Relaxed structures from a DFT study of these cases:
- an O vacancy with added H near the interface of amorphous HfO2 on amorphous InGaZnO4
- an O vacancy near the interface of amorphous HfO2 on amorphous InGaZnO4

They can include metastable forms and reference structures, such as a clean host or a free molecule. Learned potentials proposed many of the starting structures, and made any amorphous part.

A periodic cell (Ga20HHf40In20O159Zn20, charge +3), relaxed in r2SCAN:
260
Lattice="11 0 0 0 11 0 0 0 26.3517" pbc="T T T"
O 7.876 1.029 0.042
O 5.998 8.401 0.045
In 1.67 9.32 0.26
O 4.288 5.725 0.413
O 5.172 0.081 0.47
Ga 0.869 4.324 0.742
O 3.391 8.284 0.703
O 10.306 5.539 0.806
In 9.486 2.167 0.94
Zn 5.241 2.044 1.018
O 0.176 7.95 1.105
Zn 6.971 7.502 1.536
O 7.578 9.759 1.521
O 7.156 5.415 1.675
In 4.831 9.568 1.853
In 9.666 9.579 1.876
O 0.723 10.303 1.86
In 1.876 1.045 1.969
O 0.769 2.856 2.022
O 1.806 5.385 1.988
Zn 7.256 0.577 2.098
O 3.666 2.15 2.211
Ga 8.971 5.5 2.225
O 6.649 2.413 2.349
In 3.616 6.59 2.259
O 8.782 7.454 2.253
Ga 0.639 6.798 2.482
O 9.254 0.81 2.631
O 9.215 3.647 2.656
O 5.361 7.734 2.757
Zn 2.935 3.757 2.926
Zn 6.18 4.2 2.886
O 3.192 10.447 2.854
O 1.969 7.839 3.144
O 5.836 10.857 3.414
O 4.496 4.874 3.453
O 10.434 5.933 3.609
Ga 1.6 9.62 3.601
Zn 4.228 0.939 3.74
In 0.094 3.863 3.816
Zn 8.131 2.461 3.889
O 10.32 9.288 3.93
O 1.214 0.616 4.112
O 7.666 5.98 4.514
In 9.115 7.6 4.51
In 10.182 0.376 4.611
O 1.987 4.02 4.606
In 5.794 7.184 4.74
O 3.675 6.824 4.93
Ga 6.828 10.378 4.862
O 6.746 3.273 5.042
O 7.29 8.651 4.978
O 8.158 0.689 5.226
O 10.185 2.637 5.203
O 3.728 1.735 5.411
O 2.053 9.431 5.456
In 3.655 4.81 5.564
Ga 7.261 4.814 5.887
In 2.017 0.62 6.11
Zn 5.413 2.165 6.093
Ga 2.999 8.004 6.126
O 5.637 5.611 6.314
O 5.978 0.083 6.355
O 9.92 7.516 6.465
O 10.953 10.747 6.507
O 4.756 8.46 6.72
Zn 0.388 8.8 6.761
Ga 10.634 3.052 6.949
Ga 7.735 0.98 7.089
O 0.076 4.764 7.431
O 8.334 4.891 7.391
O 1.83 7.431 7.413
Ga 4.875 10.127 7.484
O 0.994 1.921 7.63
O 3.291 4.49 7.593
Ga 9.764 6.095 7.57
O 6.46 2.246 7.721
Zn 5.549 6.957 7.729
O 3.147 10.726 7.721
O 9.191 2.163 7.769
Zn 1.748 5.604 8.072
O 8.454 10.604 8.09
In 10.398 0.399 8.454
O 7.206 7.249 8.682
O 0.596 9.544 8.84
In 7.81 3.458 8.921
O 5.741 10.379 9.074
Zn 2.038 2.25 9.174
In 7.579 9.167 9.243
Ga 4.2 4.508 9.277
O 4.541 6.408 9.284
O 10.269 6.671 9.319
Ga 2.382 9.971 9.251
Zn 5.525 1.38 9.432
O 3.946 2.65 9.555
O 3.653 8.866 9.979
O 6.112 4.439 10.072
O 2.422 5.372 10.134
Ga 10.909 8.322 10.051
O 2.189 0.436 10.305
O 7.2 1.942 10.281
O 10.097 0.938 10.438
In 6.36 6.561 10.538
Ga 3.174 7.116 10.542
O 9.056 3.949 10.568
O 9.292 9.035 10.608
Ga 9.669 5.67 10.755
O 1.363 2.717 10.982
Ga 4.944 9.833 11.042
O 1.4 7.884 11.068
O 6.521 8.751 11.106
In 8.298 0.604 11.347
O 5.12 0.652 11.33
Zn 0.663 0.588 11.542
In 3.431 1.797 11.56
Ga 1.743 4.38 11.641
O 8.214 6.39 11.615
Zn 6.752 3.302 11.707
O 0.015 5.178 11.915
O 4.587 6.7 11.916
O 3.542 3.871 12.151
In 9.87 3.196 12.4
In 8.578 8.415 12.525
O 0.349 9.969 12.607
O 4.227 9.372 12.716
O 7.928 2.141 12.9
Ga 4.511 5.165 12.903
Ga 1.076 8.319 12.931
O 8.186 10.495 13.069
O 10.781 1.554 13.229
O 6.234 4.474 13.245
O 2.711 1.005 13.348
O 10.412 7.471 13.347
Zn 5.516 8.161 13.34
O 2.032 6.678 13.436
O 1.24 3.924 13.593
Zn 7.823 5.765 13.639
O 7.216 7.576 13.811
Zn 10.223 10.7 13.918
O 9.415 4.563 14.009
Hf 0.241 5.712 14.085
Zn 3.324 10.29 14.085
Hf 1.447 2.106 14.396
Hf 7.484 0.988 14.633
O 1.901 8.838 14.733
O 4.267 5.435 14.756
O 5.694 2.277 15.156
Hf 3.005 7.086 15.227
O 4.734 8.147 15.241
Hf 5.729 4.241 15.426
O 9.009 10.89 15.455
O 0.728 0.347 15.551
O 8.475 2.384 15.732
O 7.386 5.315 15.717
O 6.122 10.839 15.689
O 2.897 2.538 15.844
O 1.667 5.634 15.831
O 0.133 2.842 15.918
O 10.224 6.032 15.905
O 3.461 10.626 16.038
Hf 9.307 4.247 16.203
Hf 4.539 1.227 16.523
Hf 10.066 1.181 16.598
Hf 5.768 9.068 16.643
Hf 1.407 9.748 16.627
O 7.534 8.123 16.691
O 10.859 8.332 17.006
O 2.464 7.813 17.144
Hf 1.752 3.269 17.408
O 5.557 4.449 17.445
Hf 0.607 6.483 17.381
Hf 6.976 6.289 17.612
O 10.963 4.339 17.719
O 5.238 7.335 17.868
Hf 9.074 8.921 17.936
O 10.438 10.631 17.857
O 8.404 4.731 17.952
O 5.892 1.43 18.051
O 9.336 2.043 18.305
O 3.495 2.264 18.261
O 2.286 10.254 18.32
O 1.042 1.825 18.473
O 2.224 5.177 18.535
O 5.073 9.872 18.457
O 7.909 10.436 18.501
H 3.181 5.348 18.583
O 8.129 7.296 18.942
Hf 3.516 8.517 19.032
Hf 5.337 3.163 19.128
O 10.636 6.219 19.21
Hf 9.763 3.861 19.357
Hf 2.546 0.856 19.621
Hf 6.259 0.06 19.701
Hf 9.628 0.506 19.651
O 1.649 7.834 19.698
O 9.93 8.965 19.869
O 7.03 3.154 20.103
O 4.329 4.469 20.306
O 4.766 1.439 20.422
Hf 1.276 5.869 20.46
O 0.551 0.234 20.562
O 0.5 4.04 20.609
Hf 9.231 7 20.633
O 3.063 9.999 20.58
O 8.824 5.025 20.695
O 4.172 7.578 20.676
O 9.769 2.243 20.77
O 8.014 0.234 20.865
Hf 0.75 9.204 21.04
O 2.383 2.094 21.294
O 5.952 9.845 21.389
O 0.045 7.082 21.7
Hf 4.423 5.811 21.819
Hf 0.464 2.255 21.865
Hf 7.58 3.851 21.922
O 7.962 7.824 21.904
O 6.368 5.459 22.045
O 2.341 5.956 22.104
Hf 4.12 9.246 22.3
Hf 4.189 2.221 22.387
Hf 7.891 9.816 22.388
O 10.074 9.63 22.459
O 2.021 8.73 22.551
O 4.077 0.228 22.853
O 6.188 2.575 22.867
O 4.031 4.215 23.136
O 8.517 5.327 23.219
O 4.984 7.477 23.167
O 8.767 2.78 23.293
O 0.657 0.811 23.415
O 0.459 3.388 23.515
Hf 7.111 6.789 23.6
Hf 1.364 7.062 23.552
O 8.501 0.109 23.973
O 7.195 8.838 24.054
O 3.288 2.07 24.31
Hf 9.736 4.245 24.394
Hf 10.378 10.435 24.365
O 6.101 0.33 24.547
O 10.851 6.069 24.51
O 3.826 9.292 24.541
Hf 7.312 1.987 24.592
O 2.815 6.387 24.694
O 5.743 5.764 24.811
O 0.556 8.638 24.872
Hf 4.116 0.224 24.96
Hf 1.231 2.002 25.033
Hf 4.003 4.317 25.184
O 8.206 6.619 25.443
Hf 4.456 7.421 25.39
O 5.532 3.044 25.716
O 8.239 3.579 25.674
Hf 7.247 10.025 25.788
O 10.79 0.751 25.872
Hf 10.006 7.266 25.915
O 9.273 9.297 25.892
O 10.769 3.246 25.964
O 2.252 3.683 26.001
O 2.363 0.411 26.153
Zn 6.924 4.947 26.175

A periodic cell (Ga20HHf40In20O159Zn20, net moment 1 μB), relaxed in r2SCAN:
260
Lattice="11 0 0 0 11 0 0 0 26.3517" pbc="T T T"
O 5.925 8.393 0.002
In 1.623 9.368 0.158
O 5.191 0.064 0.417
O 4.221 5.701 0.369
O 10.215 5.383 0.701
O 3.337 8.289 0.684
Ga 0.789 4.261 0.765
Zn 5.252 2.025 1.007
O 0.295 7.888 0.996
In 9.023 2.412 1.059
Zn 6.954 7.528 1.467
O 7.514 9.773 1.51
O 7.117 5.423 1.715
O 8.87 7.447 1.709
In 4.823 9.568 1.81
In 9.654 9.67 1.79
O 1.76 5.424 1.948
O 0.76 10.255 1.881
In 1.865 1.057 1.971
O 6.835 2.459 2.133
O 0.916 2.938 2.144
Zn 7.255 0.546 2.215
O 3.714 2.147 2.215
Ga 8.948 5.568 2.205
In 3.62 6.56 2.249
Ga 0.686 6.874 2.462
O 9.256 0.827 2.594
O 5.367 7.743 2.712
O 9.22 3.746 2.769
O 3.241 10.477 2.842
Zn 2.888 3.74 2.924
Zn 6.205 4.131 2.934
O 2.02 7.845 3.184
O 4.494 4.853 3.404
O 5.834 10.896 3.444
O 10.389 6.081 3.536
Ga 1.703 9.634 3.584
Zn 4.226 0.968 3.765
O 10.204 9.284 3.848
In 0.119 3.989 3.869
O 1.233 0.603 4.092
Zn 8.311 2.532 4.124
O 7.729 6.072 4.428
In 10.206 0.336 4.587
O 2.004 4.106 4.63
In 9.162 7.653 4.628
In 5.811 7.258 4.714
O 3.72 6.843 4.932
O 7.319 8.706 4.929
Ga 6.842 10.431 4.893
O 6.743 3.365 4.976
O 8.191 0.737 5.222
O 10.186 2.666 5.184
O 3.743 1.789 5.42
O 2.115 9.452 5.441
In 3.737 4.817 5.547
Ga 7.316 4.911 5.829
In 2.041 0.647 6.097
Ga 3.073 8.035 6.138
Zn 5.42 2.221 6.157
O 5.735 5.736 6.31
O 6.008 0.15 6.371
O 10.02 7.55 6.504
O 0.013 10.752 6.491
O 4.823 8.546 6.683
Zn 0.472 8.832 6.819
Ga 10.639 3.081 6.954
Ga 7.783 0.982 7.123
O 0.171 4.798 7.29
O 8.409 4.938 7.309
O 1.905 7.486 7.436
Ga 4.937 10.18 7.528
O 1.014 1.946 7.613
O 3.332 4.497 7.573
Ga 9.853 6.096 7.573
Zn 5.748 7.12 7.729
O 3.192 10.785 7.701
O 9.217 2.178 7.77
O 6.52 2.259 7.75
O 8.544 10.546 7.969
Zn 1.8 5.64 8.067
In 10.418 0.423 8.446
O 7.342 7.49 8.73
In 7.784 3.57 8.915
O 0.65 9.577 8.893
Zn 2.202 2.377 9.019
O 5.771 10.465 9.114
Ga 4.314 4.606 9.195
O 4.582 6.567 9.189
Ga 2.44 10.057 9.228
O 10.472 6.63 9.276
Zn 5.666 1.471 9.534
O 4.036 2.709 9.54
In 7.725 9.384 9.522
O 6.139 4.618 9.795
O 3.681 8.964 9.984
O 9.461 4.019 10.065
O 2.538 5.432 10.084
Ga 0.07 8.241 10.059
O 2.188 0.517 10.288
O 10.158 0.94 10.476
O 7.293 2.218 10.47
In 6.443 6.618 10.481
Ga 3.293 7.173 10.489
Ga 9.764 5.694 10.727
O 1.441 2.913 10.808
O 9.498 8.788 10.781
O 1.535 7.809 11.103
Ga 4.988 9.879 11.054
O 6.456 8.667 11.219
O 5.14 0.709 11.353
Zn 0.691 0.224 11.481
In 8.068 0.393 11.471
In 3.425 1.826 11.53
In 10.425 2.829 11.456
Ga 1.892 4.521 11.627
O 8.258 6.238 11.587
O 0.076 5.112 11.891
O 4.63 6.661 11.897
Zn 6.746 3.015 12.081
O 3.634 3.877 12.091
In 8.707 8.331 12.677
O 4.248 9.373 12.713
O 0.59 9.862 12.737
Ga 4.572 5.152 12.903
Ga 1.17 8.152 12.966
O 10.878 1.555 13.068
O 7.589 1.661 13.146
O 2.751 1.035 13.345
O 6.25 4.385 13.294
Zn 5.548 8.104 13.255
O 10.505 7.339 13.387
O 1.401 3.893 13.537
O 2.079 6.511 13.472
O 8.551 10.308 13.538
Zn 7.882 5.635 13.566
O 7.227 7.431 13.765
Zn 10.381 10.74 13.938
Zn 3.277 10.269 14.018
O 9.415 4.5 14.058
Hf 0.192 5.519 14.065
Hf 1.416 2.117 14.352
O 4.264 5.314 14.755
O 1.927 8.676 14.763
Hf 7.552 0.744 14.917
O 4.692 8.002 15.177
O 5.698 2.2 15.311
Hf 2.997 6.91 15.272
O 0.599 0.236 15.5
Hf 5.728 4.155 15.461
O 7.369 5.263 15.714
O 8.582 2.266 15.834
O 5.991 10.746 15.755
O 2.893 2.499 15.855
O 0.169 2.852 15.863
O 10.275 5.983 15.928
O 1.708 5.415 15.975
O 3.377 10.563 15.978
O 8.9 10.687 16.116
Hf 9.277 4.211 16.164
Hf 4.433 1.179 16.541
O 7.413 8.155 16.598
Hf 5.605 8.966 16.624
Hf 1.417 9.653 16.555
Hf 10.165 1.194 16.811
O 10.85 8.327 17.012
O 2.451 7.75 17.155
Hf 1.748 3.415 17.363
Hf 0.579 6.436 17.427
O 5.547 4.4 17.46
Hf 6.973 6.299 17.566
O 10.816 4.218 17.745
Hf 9.013 9.112 17.721
O 8.328 4.72 17.946
O 5.2 7.278 17.877
O 5.84 1.382 18.065
O 10.449 10.642 18.07
O 0.977 1.783 18.253
O 3.431 2.275 18.312
O 2.249 10.221 18.271
O 9.238 1.967 18.466
O 4.953 9.823 18.46
O 2.08 5.149 18.636
O 7.814 10.402 18.689
O 8.136 7.371 18.802
Hf 3.421 8.455 19.026
Hf 5.398 3.077 19.073
O 10.538 6.185 19.186
Hf 9.588 3.845 19.386
Hf 2.332 0.855 19.528
H 3.549 4.781 19.565
O 1.544 7.827 19.668
Hf 9.469 0.439 19.8
Hf 6.135 10.97 19.753
O 9.862 9.006 19.864
O 7.059 3.226 20.067
O 4.266 4.54 20.203
Hf 1.179 5.799 20.382
O 4.827 1.487 20.472
Hf 9.166 7.085 20.528
O 0.476 0.288 20.562
O 0.355 4.001 20.634
O 2.926 9.992 20.566
O 8.738 5.095 20.726
O 4.07 7.559 20.695
O 9.623 2.234 20.916
O 7.819 0.276 21.001
Hf 0.676 9.193 20.991
O 2.322 2.106 21.236
O 5.826 9.755 21.4
O 10.954 7.105 21.669
Hf 0.385 2.279 21.883
Hf 4.338 5.895 21.936
O 7.882 7.777 21.89
Hf 7.566 3.834 21.954
O 6.261 5.405 22.03
O 2.248 5.909 22.045
Hf 3.975 9.252 22.286
Hf 4.107 2.193 22.354
O 9.973 9.643 22.377
Hf 7.791 9.776 22.41
O 1.92 8.697 22.543
O 3.977 0.217 22.83
O 6.109 2.594 22.839
O 3.932 4.186 23.09
O 4.886 7.49 23.163
O 8.431 5.247 23.268
O 0.57 0.798 23.382
O 8.67 2.765 23.414
Hf 1.22 7.009 23.501
O 0.338 3.365 23.581
Hf 7.066 6.747 23.582
O 8.432 0.026 23.983
O 7.118 8.785 24.059
O 3.184 2.05 24.279
Hf 10.32 10.357 24.311
O 6.038 0.301 24.462
Hf 9.668 4.236 24.53
O 10.744 6.044 24.526
O 3.714 9.306 24.543
Hf 7.183 2.002 24.599
O 2.748 6.362 24.613
O 5.636 5.742 24.759
O 0.455 8.58 24.809
Hf 4.073 0.238 24.944
Hf 1.133 1.903 25.05
Hf 3.885 4.285 25.143
O 8.105 6.574 25.404
Hf 4.357 7.413 25.383
O 5.405 2.974 25.647
O 10.947 0.45 25.842
O 8.082 3.612 25.764
Hf 7.189 10.037 25.762
O 9.203 9.277 25.89
O 2.124 3.671 25.956
Hf 9.891 7.263 25.999
O 10.628 3.01 26.069
O 2.422 0.457 26.218
Zn 6.811 5.057 26.197
O 7.831 1.005 26.314

A periodic cell (Ga20HHf40In20O159Zn20, net moment 1 μB), relaxed in r2SCAN:
260
Lattice="11 0 0 0 11 0 0 0 26.3517" pbc="T T T"
O 7.892 1.075 0.037
O 6.052 8.403 0.075
In 1.71 9.327 0.243
O 4.342 5.74 0.429
O 5.173 0.098 0.455
Ga 0.826 4.339 0.721
O 3.43 8.288 0.674
In 9.564 2.138 0.932
O 10.333 5.591 0.868
Zn 5.232 2.038 1.019
O 0.205 7.963 1.109
O 7.605 9.802 1.512
Zn 6.964 7.51 1.588
O 7.164 5.434 1.677
In 4.838 9.588 1.831
O 0.73 10.306 1.839
In 1.872 1.051 1.933
In 9.679 9.576 1.871
O 0.696 2.829 1.966
O 1.817 5.367 1.975
Zn 7.269 0.615 2.078
O 3.644 2.166 2.2
Ga 8.971 5.521 2.245
In 3.626 6.611 2.243
O 8.78 7.478 2.272
O 6.631 2.432 2.351
Ga 0.644 6.782 2.473
O 9.264 0.821 2.638
O 9.207 3.665 2.652
O 5.357 7.767 2.778
O 3.19 10.453 2.834
Zn 2.951 3.787 2.911
Zn 6.199 4.218 2.932
O 1.978 7.838 3.124
O 4.5 4.903 3.442
O 5.835 10.876 3.394
O 10.441 5.947 3.629
Ga 1.597 9.624 3.59
Zn 4.217 0.945 3.73
In 0.091 3.858 3.8
Zn 8.14 2.468 3.883
O 10.344 9.296 3.924
O 1.215 0.626 4.094
O 7.663 6.007 4.503
In 9.124 7.619 4.524
In 10.186 0.385 4.613
O 1.984 4.022 4.581
In 5.784 7.221 4.765
Ga 6.826 10.408 4.847
O 3.663 6.826 4.942
O 6.741 3.312 5.01
O 7.3 8.682 4.97
O 8.155 0.717 5.216
O 10.186 2.644 5.2
O 3.72 1.75 5.395
O 2.057 9.44 5.442
In 3.657 4.807 5.563
Ga 7.266 4.84 5.881
In 2.013 0.637 6.104
Zn 5.403 2.199 6.08
Ga 2.995 8.015 6.131
O 5.965 0.11 6.333
O 5.644 5.636 6.317
O 9.921 7.539 6.478
O 10.958 10.759 6.508
O 4.761 8.479 6.705
Zn 0.391 8.818 6.787
Ga 10.63 3.073 6.949
Ga 7.73 1.003 7.087
O 0.079 4.787 7.422
O 8.339 4.913 7.382
O 1.829 7.452 7.423
Ga 4.875 10.15 7.474
O 0.992 1.941 7.625
O 3.284 4.503 7.595
Ga 9.765 6.116 7.587
O 6.455 2.274 7.7
Zn 5.558 6.979 7.739
O 3.14 10.732 7.714
O 9.185 2.188 7.77
Zn 1.746 5.621 8.092
O 8.455 10.613 8.061
In 10.392 0.417 8.46
O 7.208 7.277 8.692
In 7.793 3.493 8.917
O 0.594 9.555 8.851
O 5.74 10.41 9.057
Zn 2.024 2.281 9.179
Ga 4.198 4.534 9.276
O 4.517 6.448 9.272
O 10.271 6.678 9.335
In 7.572 9.201 9.261
Ga 2.38 10 9.259
Zn 5.499 1.394 9.434
O 3.935 2.671 9.566
O 6.091 4.481 10.046
O 3.643 8.903 10.011
O 2.416 5.385 10.134
Ga 10.909 8.336 10.075
O 2.167 0.465 10.306
O 7.168 1.978 10.267
O 10.077 0.951 10.439
Ga 3.162 7.138 10.548
O 9.029 3.972 10.582
In 6.343 6.596 10.553
O 9.286 9.036 10.616
Ga 9.649 5.69 10.779
O 1.343 2.746 10.975
O 1.399 7.888 11.085
O 6.5 8.768 11.109
Ga 4.929 9.841 11.094
In 8.259 0.615 11.33
O 5.094 0.664 11.332
Zn 0.644 0.606 11.556
In 3.409 1.821 11.578
O 8.196 6.42 11.634
Zn 6.754 3.329 11.7
Ga 1.721 4.401 11.652
O 0.007 5.202 11.923
O 4.562 6.739 11.903
O 3.512 3.897 12.168
In 9.858 3.195 12.412
In 8.579 8.429 12.546
O 0.325 9.952 12.583
O 4.235 9.399 12.779
O 7.915 2.142 12.883
Ga 4.485 5.211 12.888
Ga 1.069 8.315 12.963
O 8.115 10.491 13.042
O 10.778 1.548 13.221
O 6.217 4.514 13.186
O 2.668 1.011 13.344
O 10.402 7.476 13.374
O 2.026 6.678 13.457
Zn 5.519 8.219 13.455
O 1.195 3.911 13.606
Zn 7.798 5.785 13.695
O 7.221 7.604 13.854
Zn 10.237 10.702 13.917
O 9.385 4.573 13.992
Hf 0.237 5.711 14.115
Zn 3.282 10.305 14.134
Hf 1.431 2.107 14.453
Hf 7.434 0.947 14.609
O 4.276 5.483 14.729
O 1.873 8.833 14.753
O 5.661 2.235 15.061
Hf 3.01 7.109 15.269
O 4.735 8.188 15.327
Hf 5.702 4.213 15.37
O 8.973 10.851 15.399
O 0.694 0.31 15.528
O 8.432 2.337 15.709
O 6.099 10.806 15.715
O 2.886 2.591 15.85
O 7.346 5.252 15.752
O 1.673 5.63 15.837
O 0.077 2.789 15.922
O 10.22 5.989 15.914
O 3.368 10.708 16.047
Hf 9.269 4.209 16.176
Hf 4.526 1.24 16.5
Hf 10.018 1.119 16.56
Hf 1.347 9.727 16.698
O 7.56 7.997 16.849
Hf 5.872 9.016 16.755
O 10.844 8.243 17.103
O 2.451 7.826 17.152
O 5.4 4.281 17.319
Hf 0.625 6.396 17.437
Hf 1.798 3.348 17.476
O 10.915 4.314 17.666
Hf 6.901 6.094 17.845
O 10.504 10.573 17.809
O 8.367 4.548 17.938
O 5.19 7.325 17.901
O 5.876 1.429 18.02
Hf 9.074 8.736 18.094
O 9.344 1.924 18.293
O 3.508 2.272 18.258
O 2.291 10.249 18.342
O 5.119 9.864 18.51
O 7.945 10.348 18.508
O 1.062 1.956 18.632
O 2.128 5.14 18.568
Hf 3.576 8.444 19.006
Hf 5.293 3.171 19.096
O 8.155 7.127 19.107
Hf 9.839 3.708 19.296
O 10.603 6.151 19.301
H 6.184 5.123 19.414
Hf 9.704 0.364 19.636
Hf 6.324 0.198 19.722
Hf 2.587 0.826 19.658
O 1.67 7.778 19.688
O 9.972 8.978 19.939
O 6.901 2.529 20.154
O 4.599 1.29 20.365
Hf 1.359 5.773 20.366
O 8.662 4.742 20.518
O 0.579 0.151 20.593
O 4.233 7.466 20.634
O 3.061 9.902 20.595
O 9.764 2.131 20.739
O 0.421 4.028 20.707
O 4.377 3.966 20.741
O 8.102 0.143 20.874
Hf 9.231 6.663 20.868
Hf 0.791 9.11 21.025
O 2.315 2.061 21.328
O 5.975 9.898 21.421
Hf 7.491 3.609 21.744
O 0.11 7.045 21.737
Hf 4.514 5.77 21.82
O 7.917 7.827 21.832
Hf 0.417 2.228 21.863
O 2.43 5.897 22.05
O 6.457 5.304 22.163
Hf 4.137 2.338 22.306
Hf 4.166 9.277 22.271
Hf 7.914 9.774 22.371
O 10.07 9.571 22.538
O 2.07 8.694 22.587
O 4.045 0.254 22.828
O 8.88 5.6 22.846
O 6.139 2.476 22.883
O 5.034 7.431 23.121
O 8.705 2.879 23.201
O 4.077 4.278 23.243
O 0.627 0.804 23.434
O 0.393 3.388 23.509
Hf 1.453 7.002 23.49
Hf 7.227 6.748 23.553
O 8.51 0.126 23.984
O 7.242 8.78 24.08
O 3.238 2.111 24.272
Hf 9.671 4.397 24.317
Hf 10.389 10.419 24.363
O 3.925 9.303 24.515
O 6.111 0.324 24.555
Hf 7.327 1.988 24.556
O 0.025 6.027 24.591
O 2.905 6.374 24.694
O 5.844 5.837 24.847
Hf 4.112 0.27 24.892
O 0.587 8.625 24.878
Hf 1.187 2.055 25.002
Hf 3.971 4.353 25.232
O 8.426 6.398 25.25
Hf 4.542 7.44 25.341
O 8.179 3.644 25.528
O 5.518 3.076 25.746
Hf 7.257 10.036 25.78
O 10.784 0.791 25.893
O 10.701 3.33 25.91
Hf 10.103 7.275 25.886
O 9.28 9.263 25.887
O 2.224 3.688 26.014
O 2.367 0.405 26.116
Zn 6.829 4.857 26.228
